Relaxed structures: P4/nmm LaOF(001) on Fd-3m ZnCr2O4(100)

2 cells of LaOF(001) on 1 of ZnCr2O4(100), with [1-10] along [011]; the film is strained by +2.8% and +1.6% in the plane and −1.5% along its normal. The learned potential PET-MAD placed the film on the substrate, for up to three pairs of terminations. DFT then relaxed up to 6 Å on each side of the interface, with the rest of the substrate held and the rest of the film rigid, and the same atoms of each slab alone.

The interface (18 Cr, 16 F, 16 La, 52 O and 9 Zn atoms), relaxed in r2SCAN+rVV10:
111
Lattice="5.8641 0 0 -0.0701 5.8637 0 0 0 56" pbc="T T F"
O 5.64 0.025 7.101
O 0.963 3.127 7.197
Cr 0.5 1.507 7.505
Zn 0.007 4.417 8.196
O 1.57 1.398 9.259
O 4.154 1.536 9.278
Cr 2.834 2.919 9.43
O 4.186 4.396 9.418
Cr 2.992 0.053 9.501
O 1.605 4.446 9.519
Zn 5.77 1.459 10.433
O 2.878 3.068 11.4
O 2.906 5.735 11.434
Cr 1.419 4.415 11.489
Cr 4.354 4.374 11.468
O 5.822 3.061 11.569
O -0.068 5.73 11.573
Zn 2.916 1.482 12.547
O 1.291 4.415 13.467
O 4.468 4.38 13.467
Cr 0 0 13.566
Cr -0.035 2.932 13.566
O 4.503 1.449 13.666
O 1.326 1.483 13.666
Zn 2.88 4.398 14.609
O 5.845 0.122 15.553
O -0.016 2.809 15.553
Cr 1.448 1.466 15.652
Cr 4.381 1.466 15.652
O 2.913 0.122 15.751
O 2.916 2.809 15.751
Zn -0.052 4.398 16.695
O 1.571 1.449 17.638
O 4.258 1.483 17.638
Cr 2.932 0 17.738
Cr 2.897 2.932 17.738
O 1.536 4.38 17.837
O 4.223 4.415 17.837
Zn -0.018 1.466 18.78
O 2.878 3.054 19.724
O 2.881 5.741 19.724
Cr 1.413 4.398 19.823
Cr 4.346 4.398 19.823
O 5.81 3.054 19.923
O -0.051 5.741 19.923
Zn 2.916 1.467 20.874
O 1.286 4.423 21.797
O 4.477 4.388 21.797
Cr 0.003 0.004 21.901
Cr -0.031 2.944 21.918
O 1.322 1.493 22.011
O 4.514 1.458 22.006
Zn 2.883 4.496 22.935
O 5.844 0.151 23.887
O -0.012 2.821 23.891
O 2.919 0.209 23.988
Cr 1.47 1.454 23.967
Cr 4.362 1.463 23.956
O 2.916 2.83 24.019
Zn -0.047 4.459 25.029
Cr 2.892 3.199 25.872
F 1.538 1.629 26.003
F 4.268 1.65 26
O 1.485 4.328 26.258
O 4.284 4.338 26.261
La 2.938 0.018 27.806
La -0.033 3.06 27.905
O 1.464 1.545 29.026
O 4.374 1.541 29.042
O 1.425 4.487 29.138
O 4.345 4.484 29.128
La 0.005 0.098 30.309
La 2.902 2.997 30.318
F 4.386 1.547 31.939
F 1.419 4.479 31.939
F 1.454 1.549 31.95
F 4.351 4.481 31.95
La 2.938 0.082 33.572
La -0.03 3.014 33.572
O 1.455 1.548 34.794
O 4.386 1.548 34.805
O 1.418 4.479 34.805
O 4.352 4.48 34.794
La 0.006 0.083 36.027
La 2.903 3.014 36.027
F 4.386 1.547 37.648
F 1.419 4.479 37.648
F 1.454 1.549 37.66
F 4.351 4.481 37.66
La 2.938 0.082 39.281
La -0.03 3.014 39.281
O 1.455 1.548 40.503
O 4.386 1.548 40.515
O 1.418 4.479 40.515
O 4.352 4.48 40.503
La 0.006 0.083 41.737
La 2.903 3.014 41.737
F 1.454 1.549 43.369
F 4.386 1.547 43.358
F 1.419 4.479 43.358
F 4.351 4.481 43.369
La 2.934 0.083 45.01
La -0.033 3.015 45.01
O 4.387 1.55 46.119
O 1.42 4.482 46.119
O 1.458 1.549 46.372
O 4.356 4.481 46.372
La 0.01 0.085 47.489
La 2.907 3.016 47.489
F 4.409 1.574 48.831
F 1.442 4.505 48.831

The strained slab of P4/nmm LaOF(001) alone (16 F, 16 La and 16 O atoms), relaxed in r2SCAN+rVV10:
48
Lattice="5.8641 0 0 -0.0701 5.8637 0 0 0 35.84" pbc="T T F"
F 1.474 1.555 6.782
F 4.371 4.487 6.782
La 2.946 0.078 8.089
La -0.021 3.01 8.089
O 4.394 1.543 9.2
O 1.427 4.475 9.2
O 1.461 1.542 9.465
O 4.358 4.474 9.465
La 0.012 0.076 10.576
La 2.909 3.008 10.576
F 1.459 1.542 12.216
F 4.391 1.54 12.204
F 1.424 4.472 12.204
F 4.356 4.474 12.216
La 2.942 0.075 13.837
La -0.025 3.007 13.837
O 1.459 1.541 15.059
O 4.39 1.54 15.07
O 1.423 4.472 15.07
O 4.356 4.473 15.059
La 0.011 0.075 16.293
La 2.908 3.007 16.293
F 1.459 1.542 17.925
F 4.391 1.54 17.914
F 1.424 4.472 17.914
F 4.356 4.474 17.925
La 2.942 0.075 19.546
La -0.025 3.007 19.546
O 1.459 1.541 20.769
O 4.39 1.54 20.78
O 1.423 4.472 20.78
O 4.356 4.473 20.769
La 0.011 0.075 22.002
La 2.908 3.007 22.002
F 1.459 1.542 23.635
F 4.391 1.54 23.623
F 1.424 4.472 23.623
F 4.356 4.474 23.635
La 2.939 0.076 25.276
La -0.028 3.007 25.276
O 4.392 1.543 26.384
O 1.425 4.475 26.384
O 1.463 1.542 26.638
O 4.36 4.474 26.638
La 0.014 0.077 27.755
La 2.911 3.009 27.755
F 4.414 1.566 29.096
F 1.446 4.498 29.096

The interface (18 Cr, 16 F, 16 La, 52 O and 9 Zn atoms), relaxed in r2SCAN+rVV10:
111
Lattice="5.8641 0 0 -0.0701 5.8637 0 0 0 56" pbc="T T F"
O 0.386 0.128 7.085
O 2.293 2.94 7.481
Cr 1.266 1.533 7.555
Zn -0.014 4.917 8.561
Cr 2.898 3.001 9.289
O 4.161 1.53 9.414
O 1.526 1.418 9.493
O 4.214 4.498 9.518
O 1.581 4.51 9.645
Cr 2.959 0.134 9.73
Zn 5.731 1.479 10.572
O 2.897 3.095 11.455
Cr 1.427 4.387 11.611
Cr 4.345 4.372 11.612
O 2.903 5.741 11.609
O 5.818 3.069 11.704
O 5.789 5.723 11.702
Zn 2.915 1.546 12.653
O 1.291 4.415 13.595
O 4.468 4.38 13.595
Cr 0 0 13.694
Cr -0.035 2.932 13.694
O 4.503 1.449 13.793
O 1.326 1.483 13.793
Zn 2.88 4.398 14.737
O 5.845 0.122 15.68
O -0.016 2.809 15.68
Cr 1.448 1.466 15.78
Cr 4.381 1.466 15.78
O 2.913 0.122 15.879
O 2.916 2.809 15.879
Zn -0.052 4.398 16.823
O 1.571 1.449 17.766
O 4.258 1.483 17.766
Cr 2.932 0 17.866
Cr 2.897 2.932 17.866
O 1.536 4.38 17.965
O 4.223 4.415 17.965
Zn -0.018 1.466 18.908
O 2.878 3.054 19.852
O 2.881 5.741 19.852
Cr 1.413 4.398 19.951
Cr 4.346 4.398 19.951
O 5.81 3.054 20.05
O -0.051 5.741 20.05
Zn 2.877 1.468 21.003
O 1.272 4.422 21.925
O 4.473 4.387 21.933
Cr 0.001 0.014 22.023
Cr -0.032 2.93 22.041
O 4.497 1.455 22.118
O 1.312 1.487 22.168
Zn 2.856 4.523 23.039
O 5.816 0.17 24.015
O 5.816 2.826 24.015
Cr 4.336 1.467 24.05
O 2.897 2.849 24.142
O 2.919 0.197 24.152
Cr 1.457 1.468 24.219
Zn 5.475 4.452 24.998
Cr 2.841 3.063 25.995
F 4.248 1.649 26.101
O 1.53 1.689 26.192
F 1.425 4.387 26.183
O 4.226 4.287 26.413
La 2.909 0.053 27.855
La 5.824 2.933 27.937
O 4.351 1.496 29.076
O 1.429 4.418 29.077
O 1.44 1.485 29.162
O 4.342 4.433 29.21
La 5.852 0.016 30.359
La 2.893 2.972 30.374
F 1.44 1.497 32
F 4.372 1.495 31.989
F 1.405 4.427 31.989
F 4.337 4.429 32
La 2.924 0.03 33.622
La 5.821 2.962 33.622
O 1.441 1.496 34.844
O 4.338 4.428 34.844
O 4.372 1.495 34.855
O 1.404 4.427 34.855
La 5.856 0.03 36.077
La 2.889 2.962 36.077
F 1.44 1.497 37.71
F 4.372 1.495 37.698
F 1.405 4.427 37.698
F 4.337 4.429 37.71
La 2.924 0.03 39.331
La 5.821 2.962 39.331
O 1.441 1.496 40.553
O 4.372 1.495 40.565
O 1.404 4.427 40.565
O 4.338 4.428 40.553
La 5.856 0.03 41.787
La 2.889 2.962 41.787
F 1.44 1.497 43.419
F 4.372 1.495 43.408
F 1.405 4.427 43.408
F 4.337 4.429 43.419
La 2.92 0.03 45.061
La 5.817 2.962 45.061
O 4.373 1.498 46.169
O 1.406 4.43 46.169
O 1.444 1.497 46.422
O 4.341 4.428 46.422
La 5.86 0.032 47.539
La 2.893 2.964 47.539
F 4.395 1.521 48.881
F 1.428 4.453 48.881
